Relaxed structures from a DFT study of interstitial O at the Frank partial of interstitial type in Si (Fd-3m)

They can include metastable forms and reference structures, such as a clean host or a free molecule. Learned potentials proposed many of the starting structures, and made any amorphous part.

The defect in the dipole's cell (OSi624), relaxed in r2SCAN:
625
Lattice="20.0514 -20.3168 -0.0005 20.2121 20.3168 -0.0013 0 0 15.3992" pbc="T T T"
Si 25.355 -12.398 0.02
Si 18.644 -9.763 0.018
Si 14.124 -9.151 0.003
Si 20.892 -9.019 0.039
Si 14.138 -6.762 0.042
Si 25.552 6.819 0.037
Si 18.798 9.022 0.038
Si 25.574 9.206 0
Si 21.045 9.775 0.016
Si 14.337 12.396 0.02
Si 25.37 -10.056 0.058
Si 27.656 -9.531 0.103
Si 27.654 -7.152 0.119
Si 20.915 -6.67 0.079
Si 29.922 -6.585 0.132
Si 23.192 -5.991 0.1
Si 16.372 -5.894 0.067
Si 23.233 -3.621 0.14
Si 16.386 -3.516 0.118
Si 11.801 -2.809 0.12
Si 18.664 -2.737 0.129
Si 21.037 2.753 0.127
Si 27.878 3.18 0.105
Si 23.312 3.542 0.114
Si 16.453 3.603 0.14
Si 23.326 5.923 0.064
Si 16.496 5.979 0.1
Si 9.777 6.557 0.132
Si 18.774 6.67 0.078
Si 12.042 7.136 0.119
Si 12.04 9.516 0.103
Si 14.323 10.052 0.058
Si 29.945 -4.199 0.182
Si 25.517 -2.938 0.167
Si 18.715 -0.365 0.192
Si 20.99 0.38 0.192
O 28.166 1.561 0.218
Si 14.167 2.893 0.167
Si 9.757 4.161 0.176
Si 25.492 -0.531 0.286
Si 14.177 0.472 0.28
Si 11.916 -0.294 0.425
Si 27.796 -0.035 0.447
Si 8.299 -1.335 1.471
Si 31.365 1.345 1.46
Si 6.011 -1.133 1.595
Si 33.654 1.145 1.597
Si 19.741 -19.146 1.749
Si 35.842 -1.946 1.738
Si 33.732 -1.118 1.656
Si 5.951 1.128 1.653
Si 3.841 1.957 1.737
Si 37.806 1.979 1.731
Si 22.085 18.353 1.73
Si 19.937 19.16 1.748
Si 17.557 -15.997 1.835
Si 6.384 -4.759 1.84
Si 8.504 -3.629 1.839
Si 31.178 3.655 1.822
Si 33.302 4.781 1.836
Si 22.128 16.013 1.834
Si 24.116 -16.061 1.869
Si 19.752 -15.206 1.853
Si 26.441 -13.255 1.944
Si 13.08 -13.206 1.867
Si 19.75 -12.875 1.897
Si 15.263 -12.231 1.887
Si 21.984 -12.15 1.919
Si 15.272 -9.873 1.925
Si 10.811 -9.559 1.892
Si 17.501 -9.018 1.947
Si 10.856 -7.183 1.888
Si 33.332 -4.739 1.899
Si 35.625 -4.247 1.869
Si 6.36 4.738 1.897
Si 28.841 7.249 1.893
Si 22.193 9.038 1.945
Si 28.884 9.621 1.895
Si 24.418 9.905 1.926
Si 17.705 12.154 1.918
Si 24.427 12.26 1.886
Si 19.938 12.886 1.896
Si 26.612 13.233 1.866
Si 13.253 13.252 1.945
Si 19.934 15.217 1.853
Si 28.74 -10.448 2.032
Si 22.005 -9.816 1.961
Si 24.281 -9.194 1.986
Si 31.005 -7.511 2.044
Si 24.301 -6.834 2.023
Si 17.519 -6.656 1.988
Si 26.582 -6.227 2.05
Si 12.979 -6.026 1.971
Si 19.781 -5.883 2.008
Si 12.969 -3.591 2.035
Si 19.816 -3.518 2.049
Si 15.23 -2.735 2.05
Si 24.469 2.764 2.044
Si 19.885 3.531 2.048
Si 19.916 5.895 2.006
Si 26.701 6.124 1.985
Si 13.109 6.204 2.048
Si 22.176 6.676 1.987
Si 15.389 6.825 2.021
Si 8.694 7.491 2.042
Si 15.41 9.188 1.985
Si 17.685 9.819 1.96
Si 10.957 10.431 2.033
Si 26.616 -3.827 2.089
Si 22.105 -2.788 2.067
Si 22.132 -0.406 2.125
Si 17.574 0.422 2.124
Si 17.597 2.799 2.067
Si 10.793 3.155 2.136
Si 26.696 3.71 2.067
Si 13.072 3.797 2.083
Si 28.906 -3.238 2.163
Si 15.307 -0.34 2.177
Si 24.4 0.355 2.176
Si 10.878 0.718 2.426
Si 28.832 -0.841 2.482
Si 8.825 -0.066 3.334
Si 30.861 0.065 3.328
Si 5.033 -1.921 3.543
Si 34.641 1.937 3.541
Si 32.539 -1.592 3.579
Si 2.878 -1.155 3.646
Si 36.798 1.17 3.644
Si 7.151 1.598 3.573
Si 20.754 -18.343 3.679
Si 36.839 -1.143 3.663
Si 2.841 1.157 3.662
Si 18.926 18.356 3.678
Si 20.828 -16.001 3.774
Si 23.045 -15.264 3.796
Si 16.462 -15.229 3.765
Si 23.076 -12.952 3.841
Si 16.429 -12.907 3.808
Si 18.641 -12.1 3.826
Si 11.955 -10.227 3.816
Si 9.707 -6.531 3.804
Si 5.18 -4.21 3.755
Si 9.727 -4.143 3.788
Si 32.248 -3.88 3.82
Si 7.444 3.881 3.819
Si 29.967 4.174 3.777
Si 34.506 4.229 3.751
Si 29.988 6.566 3.799
Si 32.123 7.725 3.794
Si 27.736 10.269 3.821
Si 21.049 12.115 3.825
Si 27.782 12.63 3.798
Si 23.26 12.929 3.808
Si 16.615 12.958 3.841
Si 23.223 15.249 3.765
Si 16.643 15.272 3.797
Si 18.858 16.014 3.773
Si 25.356 -12.398 3.87
Si 25.371 -10.056 3.909
Si 18.647 -9.76 3.868
Si 14.116 -9.162 3.853
Si 20.896 -9.013 3.889
Si 14.134 -6.77 3.892
Si 20.921 -6.662 3.929
Si 23.2 -5.976 3.95
Si 16.369 -5.898 3.917
Si 27.9 2.834 3.949
Si 23.327 5.919 3.916
Si 16.496 5.979 3.95
Si 18.774 6.67 3.928
Si 25.548 6.829 3.907
Si 18.798 9.021 3.888
Si 25.571 9.212 3.862
Si 21.045 9.775 3.867
Si 14.323 10.052 3.909
Si 14.337 12.396 3.871
Si 27.656 -9.531 3.954
Si 27.655 -7.152 3.972
Si 29.925 -6.59 3.992
Si 29.945 -4.207 4.049
Si 23.244 -3.599 3.99
Si 16.384 -3.518 3.968
Si 25.53 -2.894 4.017
Si 11.801 -2.809 3.97
Si 18.663 -2.739 3.978
Si 18.713 -0.366 4.042
Si 20.989 0.378 4.042
Si 21.037 2.752 3.978
Si 14.167 2.892 4.017
Si 23.314 3.534 3.966
Si 16.453 3.603 3.99
Si 9.757 4.161 4.027
Si 9.777 6.557 3.982
Si 12.042 7.136 3.97
Si 12.04 9.516 3.955
Si 25.523 -0.47 4.128
Si 14.177 0.472 4.13
Si 11.916 -0.295 4.276
Si 27.785 0.288 4.268
Si 8.299 -1.334 5.321
Si 31.38 1.344 5.32
Si 6.011 -1.132 5.445
Si 33.669 1.147 5.447
Si 33.735 -1.115 5.509
Si 5.951 1.129 5.503
Si 19.74 -19.145 5.598
Si 35.844 -1.946 5.59
Si 3.84 1.957 5.588
Si 37.804 1.98 5.58
Si 22.083 18.355 5.58
Si 19.936 19.161 5.599
Si 24.116 -16.061 5.718
Si 17.557 -15.995 5.684
Si 19.752 -15.204 5.703
Si 13.078 -13.208 5.715
Si 19.752 -12.873 5.747
Si 15.261 -12.232 5.736
Si 10.808 -9.57 5.74
Si 10.856 -7.191 5.737
Si 6.383 -4.758 5.691
Si 33.331 -4.735 5.747
Si 35.625 -4.247 5.719
Si 8.503 -3.629 5.69
Si 31.184 3.646 5.681
Si 6.361 4.738 5.747
Si 33.303 4.781 5.685
Si 28.839 7.218 5.734
Si 28.886 9.599 5.739
Si 24.425 12.262 5.74
Si 19.937 12.887 5.746
Si 26.61 13.235 5.717
Si 19.934 15.218 5.702
Si 22.126 16.015 5.683
Si 26.441 -13.254 5.794
Si 21.987 -12.146 5.769
Si 15.272 -9.874 5.774
Si 22.009 -9.811 5.811
Si 24.285 -9.186 5.835
Si 17.5 -9.019 5.796
Si 17.519 -6.657 5.838
Si 12.978 -6.03 5.82
Si 26.719 6.053 5.814
Si 22.177 6.673 5.838
Si 22.192 9.036 5.796
Si 15.41 9.188 5.835
Si 17.684 9.819 5.81
Si 24.415 9.908 5.782
Si 17.705 12.154 5.768
Si 13.253 13.255 5.795
Si 28.741 -10.447 5.882
Si 31.006 -7.512 5.899
Si 24.308 -6.823 5.871
Si 26.588 -6.207 5.897
Si 19.781 -5.883 5.857
Si 26.625 -3.799 5.933
Si 12.968 -3.593 5.885
Si 19.815 -3.519 5.899
Si 22.102 -2.789 5.918
Si 15.23 -2.736 5.9
Si 24.472 2.748 5.895
Si 17.597 2.798 5.918
Si 19.885 3.53 5.899
Si 26.732 3.607 5.874
Si 13.072 3.796 5.933
Si 19.916 5.894 5.857
Si 13.11 6.202 5.897
Si 15.389 6.824 5.871
Si 8.694 7.491 5.892
Si 10.958 10.43 5.886
Si 28.903 -3.158 5.987
Si 22.129 -0.412 5.974
Si 15.307 -0.341 6.027
Si 17.573 0.421 5.974
Si 24.395 0.35 6.025
Si 10.793 3.154 5.986
Si 28.815 -0.713 6.279
Si 10.878 0.718 6.276
Si 8.825 -0.065 7.184
Si 30.862 0.079 7.189
Si 5.032 -1.919 7.392
Si 32.534 -1.587 7.428
Si 7.151 1.597 7.423
Si 34.645 1.938 7.396
Si 20.752 -18.342 7.528
Si 2.877 -1.154 7.496
Si 36.84 -1.143 7.514
Si 2.839 1.158 7.512
Si 36.801 1.171 7.495
Si 18.926 18.356 7.529
Si 20.829 -16 7.623
Si 23.046 -15.263 7.646
Si 16.462 -15.229 7.615
Si 5.178 -4.207 7.604
Si 9.727 -4.146 7.637
Si 29.965 4.167 7.631
Si 34.506 4.229 7.602
Si 29.986 6.56 7.649
Si 32.121 7.722 7.643
Si 27.783 12.621 7.644
Si 16.644 15.272 7.646
Si 23.221 15.255 7.615
Si 18.858 16.014 7.623
Si 23.077 -12.95 7.69
Si 16.429 -12.907 7.657
Si 25.357 -12.395 7.719
Si 18.641 -12.1 7.675
Si 11.954 -10.23 7.665
Si 18.648 -9.759 7.717
Si 14.115 -9.164 7.702
Si 20.897 -9.011 7.738
Si 14.134 -6.771 7.741
Si 9.707 -6.535 7.651
Si 32.248 -3.874 7.668
Si 7.444 3.881 7.669
Si 25.564 6.791 7.739
Si 18.797 9.021 7.738
Si 25.579 9.187 7.7
Si 21.043 9.774 7.716
Si 27.739 10.257 7.664
Si 21.048 12.116 7.674
Si 14.338 12.396 7.72
Si 23.255 12.936 7.656
Si 16.615 12.958 7.691
Si 25.373 -10.052 7.758
Si 27.658 -9.525 7.802
Si 27.655 -7.143 7.818
Si 20.923 -6.66 7.779
Si 29.919 -6.563 7.831
Si 23.202 -5.973 7.799
Si 16.369 -5.899 7.767
Si 23.246 -3.597 7.84
Si 16.384 -3.519 7.818
Si 11.8 -2.811 7.819
Si 18.662 -2.739 7.828
Si 21.04 2.75 7.827
Si 27.895 2.828 7.817
Si 23.319 3.531 7.816
Si 16.453 3.602 7.839
Si 23.33 5.913 7.765
Si 16.495 5.978 7.799
Si 9.777 6.556 7.832
Si 18.773 6.67 7.778
Si 12.043 7.133 7.819
Si 12.042 9.511 7.803
Si 14.323 10.052 7.758
Si 29.937 -4.163 7.877
Si 25.532 -2.888 7.867
Si 18.713 -0.367 7.892
Si 20.989 0.377 7.892
Si 14.166 2.892 7.867
Si 9.757 4.161 7.876
Si 25.521 -0.465 7.98
Si 14.177 0.471 7.98
Si 11.916 -0.295 8.125
Si 27.78 0.304 8.13
Si 8.299 -1.334 9.17
Si 31.383 1.354 9.177
Si 6.011 -1.132 9.295
Si 33.67 1.148 9.301
Si 19.74 -19.145 9.449
Si 35.839 -1.945 9.439
Si 33.728 -1.115 9.361
Si 5.951 1.129 9.353
Si 3.84 1.957 9.437
Si 37.804 1.98 9.432
Si 22.084 18.355 9.431
Si 19.937 19.161 9.449
Si 17.558 -15.995 9.533
Si 6.383 -4.758 9.537
Si 8.503 -3.629 9.537
Si 31.186 3.653 9.535
Si 33.305 4.784 9.537
Si 22.126 16.015 9.535
Si 24.116 -16.061 9.568
Si 19.753 -15.204 9.552
Si 26.441 -13.254 9.643
Si 13.08 -13.206 9.564
Si 19.753 -12.873 9.596
Si 15.263 -12.23 9.585
Si 21.987 -12.146 9.618
Si 15.272 -9.873 9.623
Si 10.809 -9.57 9.588
Si 17.501 -9.018 9.645
Si 10.856 -7.191 9.585
Si 33.333 -4.735 9.595
Si 35.626 -4.247 9.567
Si 6.36 4.738 9.597
Si 28.839 7.219 9.584
Si 22.193 9.036 9.643
Si 28.886 9.599 9.587
Si 24.415 9.907 9.614
Si 17.705 12.154 9.618
Si 24.426 12.262 9.579
Si 19.937 12.887 9.596
Si 26.61 13.235 9.561
Si 13.253 13.255 9.643
Si 19.934 15.218 9.553
Si 28.74 -10.447 9.73
Si 22.009 -9.811 9.66
Si 24.285 -9.186 9.685
Si 31.005 -7.511 9.732
Si 24.308 -6.822 9.721
Si 17.519 -6.657 9.687
Si 26.589 -6.207 9.746
Si 12.978 -6.03 9.669
Si 19.781 -5.883 9.707
Si 12.968 -3.593 9.734
Si 19.815 -3.519 9.749
Si 15.23 -2.736 9.749
Si 19.885 3.529 9.747
Si 26.732 3.607 9.738
Si 19.916 5.894 9.705
Si 26.719 6.053 9.67
Si 13.11 6.202 9.748
Si 22.177 6.672 9.684
Si 15.389 6.824 9.721
Si 8.694 7.491 9.741
Si 15.41 9.187 9.685
Si 17.684 9.819 9.66
Si 10.957 10.43 9.727
Si 26.626 -3.799 9.782
Si 28.904 -3.155 9.837
Si 22.103 -2.789 9.768
Si 22.128 -0.412 9.825
Si 17.574 0.421 9.825
Si 24.471 2.748 9.75
Si 17.597 2.797 9.766
Si 10.792 3.154 9.836
Si 13.072 3.796 9.783
Si 15.307 -0.341 9.877
Si 24.394 0.35 9.878
Si 28.812 -0.709 10.136
Si 10.878 0.717 10.125
Si 8.825 -0.066 11.033
Si 30.858 0.089 11.046
Si 5.033 -1.921 11.242
Si 32.525 -1.585 11.281
Si 2.878 -1.155 11.346
Si 36.798 1.17 11.347
Si 7.151 1.598 11.272
Si 34.643 1.939 11.251
Si 20.754 -18.342 11.378
Si 36.839 -1.143 11.363
Si 2.84 1.157 11.362
Si 18.925 18.356 11.378
Si 20.828 -16.001 11.473
Si 23.045 -15.264 11.496
Si 16.465 -15.228 11.464
Si 23.076 -12.952 11.54
Si 16.43 -12.906 11.506
Si 18.642 -12.1 11.524
Si 11.956 -10.226 11.514
Si 9.707 -6.531 11.499
Si 5.18 -4.21 11.454
Si 9.727 -4.143 11.485
Si 32.253 -3.877 11.516
Si 7.444 3.881 11.519
Si 29.967 4.176 11.484
Si 34.51 4.231 11.452
Si 29.989 6.569 11.499
Si 32.124 7.727 11.492
Si 25.571 9.211 11.539
Si 27.736 10.269 11.507
Si 21.049 12.115 11.523
Si 27.782 12.63 11.489
Si 23.26 12.929 11.504
Si 16.614 12.958 11.54
Si 23.223 15.249 11.463
Si 16.642 15.272 11.496
Si 18.857 16.014 11.473
Si 25.355 -12.397 11.569
Si 25.37 -10.056 11.607
Si 18.648 -9.759 11.566
Si 14.117 -9.162 11.551
Si 20.896 -9.012 11.588
Si 14.134 -6.77 11.591
Si 20.922 -6.662 11.628
Si 23.201 -5.976 11.649
Si 16.369 -5.898 11.616
Si 23.327 5.918 11.614
Si 16.496 5.979 11.649
Si 18.774 6.67 11.627
Si 25.548 6.828 11.57
Si 18.798 9.021 11.587
Si 21.045 9.775 11.565
Si 14.322 10.052 11.607
Si 14.337 12.396 11.569
Si 27.656 -9.531 11.651
Si 27.653 -7.151 11.665
Si 29.923 -6.59 11.668
Si 29.949 -4.207 11.701
Si 23.245 -3.6 11.69
Si 16.384 -3.518 11.667
Si 25.533 -2.896 11.718
Si 11.801 -2.809 11.669
Si 18.663 -2.739 11.678
Si 18.714 -0.366 11.742
Si 20.99 0.377 11.743
Si 21.037 2.751 11.676
Si 27.9 2.832 11.682
Si 14.167 2.892 11.717
Si 23.314 3.532 11.666
Si 16.453 3.603 11.689
Si 9.757 4.162 11.726
Si 9.777 6.557 11.681
Si 12.042 7.137 11.668
Si 12.04 9.517 11.651
Si 25.52 -0.473 11.83
Si 14.177 0.472 11.829
Si 11.916 -0.295 11.975
Si 27.776 0.282 12
Si 8.299 -1.335 13.02
Si 31.372 1.358 13.044
Si 6.011 -1.133 13.145
Si 33.728 -1.115 13.209
Si 5.951 1.128 13.203
Si 33.661 1.148 13.153
Si 19.741 -19.146 13.299
Si 35.839 -1.945 13.287
Si 3.841 1.957 13.287
Si 37.805 1.979 13.282
Si 22.085 18.353 13.28
Si 19.937 19.16 13.298
Si 24.116 -16.061 13.418
Si 17.557 -15.996 13.384
Si 19.752 -15.205 13.403
Si 13.083 -13.202 13.413
Si 19.75 -12.875 13.446
Si 15.266 -12.229 13.434
Si 10.811 -9.559 13.436
Si 10.856 -7.183 13.434
Si 6.384 -4.76 13.388
Si 33.331 -4.738 13.446
Si 35.624 -4.246 13.418
Si 8.504 -3.63 13.388
Si 31.188 3.668 13.388
Si 6.36 4.738 13.447
Si 33.31 4.787 13.385
Si 28.842 7.25 13.426
Si 28.884 9.621 13.431
Si 24.427 12.26 13.433
Si 19.938 12.886 13.445
Si 26.612 13.233 13.413
Si 19.934 15.217 13.402
Si 22.128 16.013 13.383
Si 26.441 -13.255 13.493
Si 21.985 -12.149 13.468
Si 15.273 -9.871 13.473
Si 22.006 -9.815 13.51
Si 24.282 -9.192 13.534
Si 17.501 -9.018 13.495
Si 17.519 -6.656 13.537
Si 12.979 -6.026 13.519
Si 26.698 3.71 13.537
Si 26.703 6.122 13.495
Si 22.176 6.676 13.534
Si 22.193 9.038 13.493
Si 15.41 9.188 13.534
Si 17.685 9.819 13.51
Si 24.418 9.905 13.469
Si 17.705 12.154 13.468
Si 13.253 13.253 13.492
Si 28.74 -10.448 13.58
Si 31.004 -7.508 13.587
Si 24.303 -6.831 13.57
Si 26.584 -6.222 13.594
Si 19.782 -5.883 13.556
Si 26.627 -3.82 13.627
Si 12.969 -3.591 13.584
Si 19.816 -3.518 13.599
Si 22.105 -2.789 13.618
Si 15.23 -2.735 13.599
Si 17.597 2.798 13.617
Si 24.472 2.759 13.599
Si 19.884 3.531 13.597
Si 13.072 3.797 13.632
Si 19.916 5.895 13.555
Si 13.109 6.204 13.597
Si 15.389 6.825 13.57
Si 8.694 7.491 13.591
Si 10.957 10.432 13.58
Si 28.927 -3.244 13.658
Si 22.134 -0.408 13.677
Si 15.307 -0.34 13.727
Si 24.405 0.349 13.73
Si 17.574 0.422 13.674
Si 10.792 3.155 13.685
Si 28.844 -0.86 13.938
Si 10.878 0.718 13.975
Si 8.825 -0.066 14.883
Si 30.846 0.052 14.884
Si 5.033 -1.922 15.092
Si 32.53 -1.595 15.128
Si 7.151 1.597 15.122
Si 34.643 1.937 15.099
Si 20.754 -18.343 15.228
Si 2.878 -1.156 15.195
Si 36.839 -1.144 15.211
Si 2.841 1.157 15.211
Si 36.799 1.17 15.196
Si 18.926 18.355 15.227
Si 20.828 -16.001 15.323
Si 23.045 -15.265 15.345
Si 16.463 -15.23 15.315
Si 5.18 -4.21 15.304
Si 9.727 -4.143 15.336
Si 34.507 4.228 15.303
Si 30.003 4.309 15.327
Si 30.012 6.655 15.349
Si 32.147 7.762 15.342
Si 27.783 12.627 15.343
Si 23.223 15.249 15.314
Si 16.643 15.272 15.346
Si 18.858 16.013 15.323
Si 23.075 -12.952 15.39
Si 16.427 -12.908 15.357
Si 18.639 -12.103 15.375
Si 11.964 -10.202 15.365
Si 9.708 -6.532 15.351
Si 32.251 -3.883 15.369
Si 7.444 3.881 15.369
Si 27.739 10.265 15.363
Si 21.049 12.116 15.374
Si 23.26 12.929 15.355
Si 16.615 12.958 15.39
